Relaxed structures from a DFT study of GaEt3 adsorbed on β-Si3N4(0001) with 6.0 F and 6.0 NH per nm²

They can include metastable forms and reference structures, such as a clean host or a free molecule. Learned potentials proposed many of the starting structures, and made any amorphous part.

A slab (C6F9GaH42N60Si45), relaxed in r2SCAN+rVV10 with the first 60 atoms held:
163
Lattice="13.1581 0 0 -6.5791 11.3953 0 0 0 29" pbc="T T F"
H 10.907 0.976 5
H 6.859 1.361 5
H 1.971 1.461 5
H 4.328 4.775 5
H 0.28 5.159 5
H 8.55 5.26 5
H -2.251 8.573 5
H 6.859 8.957 5
H 1.971 9.058 5
H 4.546 1.866 5.36
H -0.657 2.727 5.36
H 9.268 3.005 5.359
H -2.033 5.664 5.36
H 5.922 6.525 5.36
H 2.689 6.803 5.359
H 4.546 9.463 5.36
H -0.657 10.323 5.36
H -3.89 10.602 5.359
N 8.772 0 6.197
Si 10.487 0.212 6.197
Si 7.731 1.379 6.197
Si 1.52 2.207 6.197
N -0.203 2.392 6.197
N 4.609 2.426 6.197
N 8.752 2.779 6.197
N 2.193 3.798 6.197
Si 3.908 4.011 6.197
Si 1.152 5.177 6.197
Si 8.099 6.006 6.197
N -1.97 6.225 6.197
N 6.376 6.191 6.197
N 2.173 6.577 6.197
N -4.386 7.597 6.197
Si -2.672 7.809 6.197
Si 7.731 8.975 6.197
Si 1.52 9.804 6.197
N -0.203 9.989 6.197
N 4.609 10.023 6.197
N -4.406 10.375 6.197
N 4.386 0 7.649
N 10.985 1.02 7.649
N 1.97 1.372 7.649
N 6.782 1.406 7.649
Si 5.059 1.591 7.649
Si -1.152 2.42 7.649
Si 9.251 3.586 7.649
N -2.193 3.799 7.649
N 4.406 4.818 7.649
N 0.203 5.205 7.649
N 8.549 5.171 7.649
Si -1.52 5.389 7.649
Si 5.427 6.218 7.649
Si 2.672 7.384 7.649
N 4.386 7.597 7.649
N -2.173 8.617 7.649
N 1.97 8.969 7.649
N 6.782 9.003 7.649
Si 5.059 9.188 7.649
Si -1.152 10.017 7.649
Si -3.908 11.183 7.649
N 8.771 0 9.103
Si 10.487 0.201 9.091
Si 7.738 1.385 9.093
Si 1.51 2.211 9.09
N -0.217 2.385 9.104
N 4.62 2.415 9.106
N 8.755 2.793 9.102
N 2.193 3.798 9.104
Si 3.91 4.001 9.092
Si 1.161 5.184 9.091
Si 8.089 6.01 9.092
N -1.958 6.214 9.103
N 6.36 6.186 9.104
N 2.177 6.593 9.105
N -4.386 7.598 9.103
Si -2.67 7.799 9.092
Si 7.738 8.983 9.093
Si 1.509 9.807 9.093
N -0.219 9.984 9.105
N 4.621 10.013 9.105
N -4.404 10.392 9.105
N 10.948 1.028 10.532
N 1.996 1.397 10.536
N 6.792 1.373 10.537
N 4.367 4.831 10.534
N 0.214 5.168 10.534
N 8.575 5.196 10.534
N -2.208 8.624 10.536
N 1.993 8.996 10.538
N 6.793 8.973 10.537
Si 5.076 1.59 10.574
Si -1.164 2.403 10.568
Si 9.245 3.602 10.568
Si -1.503 5.384 10.567
Si 5.416 6.207 10.571
Si 2.665 7.402 10.573
Si 5.077 9.191 10.575
Si -1.161 10.002 10.574
Si -3.913 11.195 10.574
N 4.385 0 10.676
N -2.192 3.796 10.668
N 4.386 7.601 10.677
N -0.142 2.347 11.945
N 4.612 2.504 11.948
N 8.691 2.745 11.941
N 6.439 6.149 11.944
N -1.967 6.291 11.941
N 2.105 6.544 11.947
N -0.144 9.951 11.95
Si 10.46 0.237 11.979
Si 7.729 1.354 11.981
Si 1.542 2.228 11.966
Si 3.887 4.034 11.981
Si 1.144 5.153 11.98
Si 8.126 6.013 11.98
Si -2.692 7.819 11.978
Si 7.728 8.942 11.981
Si 1.542 9.815 11.984
N 4.618 10.108 11.951
N -4.47 10.339 11.953
N 8.77 0 12.132
N 2.192 3.801 12.135
N -4.384 7.593 12.128
H 4.676 1.996 12.823
H -0.608 2.58 12.815
H 9.132 3.028 12.808
H -1.939 5.771 12.809
H 5.976 6.392 12.81
H 2.543 6.827 12.816
H 4.641 9.585 12.818
H -0.609 10.206 12.814
H -3.974 10.568 12.807
F 10.904 1.11 13.236
F 4.344 4.888 13.245
F 0.176 5.121 13.246
F 6.762 8.897 13.248
F 6.778 1.347 13.257
F 2.043 1.398 13.251
F 8.625 5.194 13.253
F -2.232 8.649 13.255
F 2.048 8.997 13.255
H 4.454 0.087 13.843
H 6.385 11.132 14.419
C -2.012 11.239 14.908
H 1.831 4.431 15.021
H -1.384 10.345 14.966
H 3.973 3.037 15.066
H -3.95 10.256 15.089
H -0.215 2.132 15.275
H 5.128 0.668 15.354
C 6.174 11.367 15.465
C -3.374 11.05 15.577
H 5.087 11.352 15.587
Ga 2.173 1.341 15.683
C 0.211 1.312 15.866
C 3.232 2.997 15.874
C 2.43 4.296 15.924
H 3.071 5.177 16.026
H 6.584 10.547 16.061
H -3.23 10.699 16.606
H 3.832 2.886 16.786
H 1.733 4.301 16.766
H -0.04 1.556 16.905

A slab (C6F9GaH42N60Si45), relaxed in r2SCAN+rVV10 with the first 60 atoms held:
163
Lattice="13.1581 0 0 -6.5791 11.3953 0 0 0 29" pbc="T T F"
H 10.907 0.976 5
H 6.859 1.361 5
H 1.971 1.461 5
H 4.328 4.775 5
H 0.28 5.159 5
H 8.55 5.26 5
H -2.251 8.573 5
H 6.859 8.957 5
H 1.971 9.058 5
H 4.546 1.866 5.36
H -0.657 2.727 5.36
H 9.268 3.005 5.359
H -2.033 5.664 5.36
H 5.922 6.525 5.36
H 2.689 6.803 5.359
H 4.546 9.463 5.36
H -0.657 10.323 5.36
H -3.89 10.602 5.359
N 8.772 0 6.197
Si 10.487 0.212 6.197
Si 7.731 1.379 6.197
Si 1.52 2.207 6.197
N -0.203 2.392 6.197
N 4.609 2.426 6.197
N 8.752 2.779 6.197
N 2.193 3.798 6.197
Si 3.908 4.011 6.197
Si 1.152 5.177 6.197
Si 8.099 6.006 6.197
N -1.97 6.225 6.197
N 6.376 6.191 6.197
N 2.173 6.577 6.197
N -4.386 7.597 6.197
Si -2.672 7.809 6.197
Si 7.731 8.975 6.197
Si 1.52 9.804 6.197
N -0.203 9.989 6.197
N 4.609 10.023 6.197
N -4.406 10.375 6.197
N 4.386 0 7.649
N 10.985 1.02 7.649
N 1.97 1.372 7.649
N 6.782 1.406 7.649
Si 5.059 1.591 7.649
Si -1.152 2.42 7.649
Si 9.251 3.586 7.649
N -2.193 3.799 7.649
N 4.406 4.818 7.649
N 0.203 5.205 7.649
N 8.549 5.171 7.649
Si -1.52 5.389 7.649
Si 5.427 6.218 7.649
Si 2.672 7.384 7.649
N 4.386 7.597 7.649
N -2.173 8.617 7.649
N 1.97 8.969 7.649
N 6.782 9.003 7.649
Si 5.059 9.188 7.649
Si -1.152 10.017 7.649
Si -3.908 11.183 7.649
N 8.773 -0.001 9.103
Si 10.489 0.201 9.093
Si 7.74 1.385 9.091
Si 1.508 2.211 9.091
N -0.219 2.387 9.105
N 4.622 2.417 9.104
N 8.755 2.794 9.104
N 2.193 3.798 9.104
Si 3.909 4 9.089
Si 1.159 5.184 9.092
Si 8.088 6.009 9.094
N -1.958 6.214 9.104
N 6.359 6.184 9.105
N 2.176 6.592 9.105
N -4.386 7.596 9.104
Si -2.67 7.799 9.092
Si 7.738 8.982 9.092
Si 1.51 9.807 9.093
N -0.218 9.984 9.104
N 4.622 10.012 9.105
N -4.403 10.391 9.103
N 10.95 1.026 10.538
N 1.995 1.399 10.534
N 6.795 1.372 10.535
N 4.369 4.829 10.533
N 0.213 5.166 10.536
N 8.568 5.195 10.539
N -2.208 8.626 10.535
N 1.993 8.995 10.538
N 6.794 8.97 10.537
Si 5.08 1.589 10.569
Si -1.165 2.405 10.571
Si 9.241 3.602 10.572
Si -1.504 5.386 10.571
Si 5.417 6.208 10.572
Si 2.663 7.4 10.573
Si 5.077 9.187 10.574
Si -1.163 10.004 10.569
Si -3.911 11.2 10.568
N 4.388 0.003 10.668
N 10.963 3.798 10.673
N 4.385 7.598 10.674
N -0.144 2.352 11.946
N 4.619 2.503 11.946
N 8.685 2.744 11.947
N -1.967 6.298 11.945
N 2.105 6.54 11.948
N -0.144 9.955 11.944
N 4.612 10.093 11.95
N -4.462 10.341 11.941
Si 10.466 0.226 11.984
Si 7.729 1.348 11.98
Si 1.541 2.213 11.979
Si 3.877 4.019 11.962
Si 1.143 5.148 11.983
Si 8.122 6.018 11.984
N 6.434 6.158 11.95
Si -2.693 7.827 11.981
Si 7.733 8.951 11.979
Si 1.542 9.816 11.982
N 2.191 3.795 12.135
N -4.385 7.596 12.132
N 2.195 11.393 12.132
H 4.662 1.989 12.819
H -0.608 2.587 12.815
H 9.127 3.025 12.814
H -1.938 5.777 12.812
H 5.986 6.471 12.805
H 2.514 6.851 12.822
H 4.626 9.564 12.815
H -0.61 10.194 12.81
H -4.024 10.626 12.809
F 6.765 1.318 13.248
F 2.042 1.388 13.248
F 4.339 4.879 13.241
F 10.924 1.073 13.255
F 0.179 5.12 13.25
F 8.621 5.197 13.257
F -2.232 8.668 13.254
F 6.784 8.938 13.255
F 2.026 8.995 13.258
H 4.3 7.604 13.87
H 6.173 3.368 14.837
H 4.011 1.93 14.882
C 4.474 7.811 14.933
H 4.925 8.807 14.995
H 1.8 3.187 15.058
H 2.103 5.724 15.058
H 6.318 6.656 15.075
H 3.489 7.87 15.401
H 5.403 1.125 15.609
C 5.344 6.728 15.574
C 4.736 1.988 15.7
C 5.502 3.311 15.704
Ga 4.436 4.969 15.653
C 1.659 3.803 15.948
C 2.474 5.093 15.875
H 0.586 4.001 16.04
H 4.157 1.858 16.616
H 6.165 3.358 16.576
H 5.58 7.014 16.606
H 1.951 3.192 16.804
H 2.304 5.697 16.776

A slab (C6F9GaH42N60Si45), relaxed in r2SCAN+rVV10 with the first 60 atoms held:
163
Lattice="13.1581 0 0 -6.5791 11.3953 0 0 0 29" pbc="T T F"
H 10.907 0.976 5
H 6.859 1.361 5
H 1.971 1.461 5
H 4.328 4.775 5
H 0.28 5.159 5
H 8.55 5.26 5
H -2.251 8.573 5
H 6.859 8.957 5
H 1.971 9.058 5
H 4.546 1.866 5.36
H -0.657 2.727 5.36
H 9.268 3.005 5.359
H -2.033 5.664 5.36
H 5.922 6.525 5.36
H 2.689 6.803 5.359
H 4.546 9.463 5.36
H -0.657 10.323 5.36
H -3.89 10.602 5.359
N 8.772 0 6.197
Si 10.487 0.212 6.197
Si 7.731 1.379 6.197
Si 1.52 2.207 6.197
N -0.203 2.392 6.197
N 4.609 2.426 6.197
N 8.752 2.779 6.197
N 2.193 3.798 6.197
Si 3.908 4.011 6.197
Si 1.152 5.177 6.197
Si 8.099 6.006 6.197
N -1.97 6.225 6.197
N 6.376 6.191 6.197
N 2.173 6.577 6.197
N -4.386 7.597 6.197
Si -2.672 7.809 6.197
Si 7.731 8.975 6.197
Si 1.52 9.804 6.197
N -0.203 9.989 6.197
N 4.609 10.023 6.197
N -4.406 10.375 6.197
N 4.386 0 7.649
N 10.985 1.02 7.649
N 1.97 1.372 7.649
N 6.782 1.406 7.649
Si 5.059 1.591 7.649
Si -1.152 2.42 7.649
Si 9.251 3.586 7.649
N -2.193 3.799 7.649
N 4.406 4.818 7.649
N 0.203 5.205 7.649
N 8.549 5.171 7.649
Si -1.52 5.389 7.649
Si 5.427 6.218 7.649
Si 2.672 7.384 7.649
N 4.386 7.597 7.649
N -2.173 8.617 7.649
N 1.97 8.969 7.649
N 6.782 9.003 7.649
Si 5.059 9.188 7.649
Si -1.152 10.017 7.649
Si -3.908 11.183 7.649
N 8.772 -0.001 9.104
Si 10.489 0.201 9.093
Si 7.739 1.385 9.092
Si 1.508 2.212 9.092
N -0.22 2.388 9.105
N 4.622 2.417 9.103
N 8.756 2.793 9.104
N 2.193 3.799 9.105
Si 3.909 4 9.089
Si 1.159 5.185 9.093
Si 8.089 6.01 9.091
N -1.957 6.215 9.104
N 6.36 6.185 9.104
N 2.178 6.592 9.106
N -4.387 7.597 9.103
Si -2.67 7.799 9.092
Si 7.738 8.982 9.093
Si 1.51 9.807 9.093
N -0.219 9.985 9.103
N 4.622 10.012 9.105
N -4.404 10.392 9.104
N 10.949 1.026 10.538
N 1.992 1.4 10.535
N 6.793 1.374 10.536
N 4.375 4.825 10.535
N 0.214 5.17 10.538
N 8.572 5.196 10.532
N -2.209 8.626 10.535
N 1.992 8.994 10.538
N 6.794 8.97 10.538
Si 5.078 1.588 10.568
Si -1.165 2.406 10.571
Si 9.243 3.601 10.571
Si -1.503 5.388 10.571
Si 5.422 6.206 10.574
Si 2.666 7.401 10.574
Si 5.077 9.187 10.575
Si -1.166 10.005 10.567
Si -3.916 11.201 10.569
N 4.383 0.003 10.667
N -2.194 3.799 10.672
N 4.389 7.596 10.676
N -0.145 2.354 11.947
N 4.607 2.496 11.945
N 8.686 2.743 11.944
N -1.964 6.301 11.945
N 2.114 6.541 11.949
N -0.149 9.96 11.941
N -4.466 10.343 11.944
Si 10.463 0.227 11.984
Si 7.725 1.35 11.982
Si 1.54 2.215 11.981
Si 3.877 4.018 11.963
Si 1.146 5.153 11.985
Si 8.133 6.016 11.979
N 6.444 6.151 11.95
Si -2.691 7.829 11.982
Si 7.732 8.951 11.982
Si 1.536 9.817 11.98
N 4.608 10.093 11.95
N 2.19 3.797 12.135
N -4.383 7.598 12.133
N 2.19 11.394 12.134
H 4.581 1.956 12.803
H -0.612 2.586 12.815
H 9.122 3.03 12.812
H -1.949 5.775 12.811
H 5.998 6.469 12.804
H 2.528 6.846 12.823
H 4.616 9.562 12.814
H -0.615 10.189 12.81
H -4.029 10.63 12.812
F 2.042 1.393 13.249
F 4.351 4.877 13.239
F 8.663 5.186 13.232
F 10.921 1.073 13.255
F 6.766 1.332 13.255
F 0.193 5.128 13.261
F -2.231 8.672 13.254
F 6.778 8.933 13.257
F 2.006 8.991 13.256
H 4.448 7.566 13.886
H 6.668 4.155 14.796
H 4.745 1.903 14.909
H 2.56 3.318 15.01
C 4.31 7.795 14.951
H 3.789 8.756 15.001
H 7.141 6.628 15.068
H 2.534 6.577 15.253
H 5.306 7.939 15.37
H 3.42 1.091 15.745
C 6.383 4.68 15.717
Ga 4.419 4.904 15.66
C 3.545 6.681 15.666
C 4.078 1.965 15.775
C 3.303 3.282 15.814
C 7.242 5.931 15.904
H 8.306 5.692 15.986
H 6.59 3.963 16.52
H 4.723 1.857 16.65
H 2.72 3.347 16.739
H 3.39 6.962 16.714
H 6.962 6.482 16.805

A slab (C6F9GaH42N60Si45), relaxed in r2SCAN+rVV10 with the first 60 atoms held:
163
Lattice="13.1581 0 0 -6.5791 11.3953 0 0 0 29" pbc="T T F"
H 10.907 0.976 5
H 6.859 1.361 5
H 1.971 1.461 5
H 4.328 4.775 5
H 0.28 5.159 5
H 8.55 5.26 5
H -2.251 8.573 5
H 6.859 8.957 5
H 1.971 9.058 5
H 4.546 1.866 5.36
H -0.657 2.727 5.36
H 9.268 3.005 5.359
H -2.033 5.664 5.36
H 5.922 6.525 5.36
H 2.689 6.803 5.359
H 4.546 9.463 5.36
H -0.657 10.323 5.36
H -3.89 10.602 5.359
N 8.772 0 6.197
Si 10.487 0.212 6.197
Si 7.731 1.379 6.197
Si 1.52 2.207 6.197
N -0.203 2.392 6.197
N 4.609 2.426 6.197
N 8.752 2.779 6.197
N 2.193 3.798 6.197
Si 3.908 4.011 6.197
Si 1.152 5.177 6.197
Si 8.099 6.006 6.197
N -1.97 6.225 6.197
N 6.376 6.191 6.197
N 2.173 6.577 6.197
N -4.386 7.597 6.197
Si -2.672 7.809 6.197
Si 7.731 8.975 6.197
Si 1.52 9.804 6.197
N -0.203 9.989 6.197
N 4.609 10.023 6.197
N -4.406 10.375 6.197
N 4.386 0 7.649
N 10.985 1.02 7.649
N 1.97 1.372 7.649
N 6.782 1.406 7.649
Si 5.059 1.591 7.649
Si -1.152 2.42 7.649
Si 9.251 3.586 7.649
N -2.193 3.799 7.649
N 4.406 4.818 7.649
N 0.203 5.205 7.649
N 8.549 5.171 7.649
Si -1.52 5.389 7.649
Si 5.427 6.218 7.649
Si 2.672 7.384 7.649
N 4.386 7.597 7.649
N -2.173 8.617 7.649
N 1.97 8.969 7.649
N 6.782 9.003 7.649
Si 5.059 9.188 7.649
Si -1.152 10.017 7.649
Si -3.908 11.183 7.649
N 8.771 0 9.104
Si 10.487 0.201 9.092
Si 7.737 1.385 9.093
Si 1.51 2.211 9.089
N -0.218 2.384 9.104
N 4.62 2.415 9.106
N 8.754 2.793 9.103
N 2.193 3.798 9.103
Si 3.91 4 9.091
Si 1.161 5.185 9.091
Si 8.09 6.01 9.092
N -1.959 6.213 9.103
N 6.362 6.187 9.103
N 2.176 6.594 9.105
N -4.385 7.598 9.104
Si -2.669 7.799 9.093
Si 7.739 8.983 9.092
Si 1.509 9.808 9.094
N -0.22 9.985 9.106
N 4.621 10.013 9.105
N -4.404 10.393 9.105
N 10.948 1.026 10.536
N 1.995 1.399 10.537
N 6.791 1.372 10.537
N 4.37 4.831 10.53
N 0.214 5.169 10.534
N 8.575 5.196 10.534
N -2.205 8.622 10.538
N 1.993 8.998 10.539
N 6.795 8.973 10.536
Si 5.075 1.59 10.575
Si -1.165 2.402 10.568
Si 9.243 3.601 10.569
Si -1.503 5.38 10.565
Si 5.418 6.208 10.569
Si 2.665 7.405 10.572
Si 5.078 9.189 10.574
Si -1.162 10.003 10.575
Si -3.916 11.196 10.576
N 4.384 0.001 10.677
N 10.965 3.793 10.666
N 4.387 7.6 10.674
N -0.143 2.353 11.944
N 4.611 2.508 11.948
N 8.687 2.744 11.944
N 6.442 6.153 11.941
N -1.97 6.281 11.939
N 2.104 6.55 11.947
N 4.616 10.101 11.949
Si 10.463 0.231 11.984
Si 7.726 1.351 11.982
Si 1.542 2.237 11.963
Si 3.888 4.039 11.977
Si 1.145 5.159 11.98
Si 8.129 6.015 11.98
Si -2.685 7.812 11.978
Si 7.73 8.942 11.981
Si 1.542 9.816 11.986
N -0.144 9.955 11.951
N -4.471 10.341 11.954
N 8.771 0.001 12.136
N 2.194 3.808 12.129
N -4.379 7.595 12.132
H 4.67 2 12.823
H -0.607 2.593 12.812
H 9.124 3.031 12.811
H -1.934 5.764 12.808
H 5.979 6.404 12.806
H 2.544 6.832 12.814
H 4.652 9.582 12.818
H -0.613 10.194 12.818
H -3.96 10.561 12.803
F 4.345 4.908 13.23
F 6.757 8.891 13.243
F 10.922 1.082 13.252
F 6.765 1.338 13.255
F 2.04 1.425 13.256
F 0.186 5.125 13.253
F 8.625 5.194 13.253
F -2.2 8.62 13.258
F 2.044 8.997 13.258
H -2.339 11.381 13.87
H -6.358 11.331 14.411
H -3.185 10.23 14.89
C -2.603 11.157 14.916
H 4.499 3.172 15.023
H 2.195 4.323 15.023
H -0.709 10.119 15.311
C -6.303 11.228 15.497
Ga 2.857 1.269 15.554
H 5.888 0.439 15.72
H -5.786 10.287 15.7
C -1.315 10.938 15.714
C 3.751 3.008 15.806
H 0.451 1.952 15.938
C 2.808 4.206 15.919
H 5.828 11.116 15.858
C 0.992 1.021 16.139
H 3.347 5.148 16.067
H 4.34 2.908 16.727
H 2.119 4.088 16.759
H -1.529 10.684 16.755
H 0.99 0.92 17.231
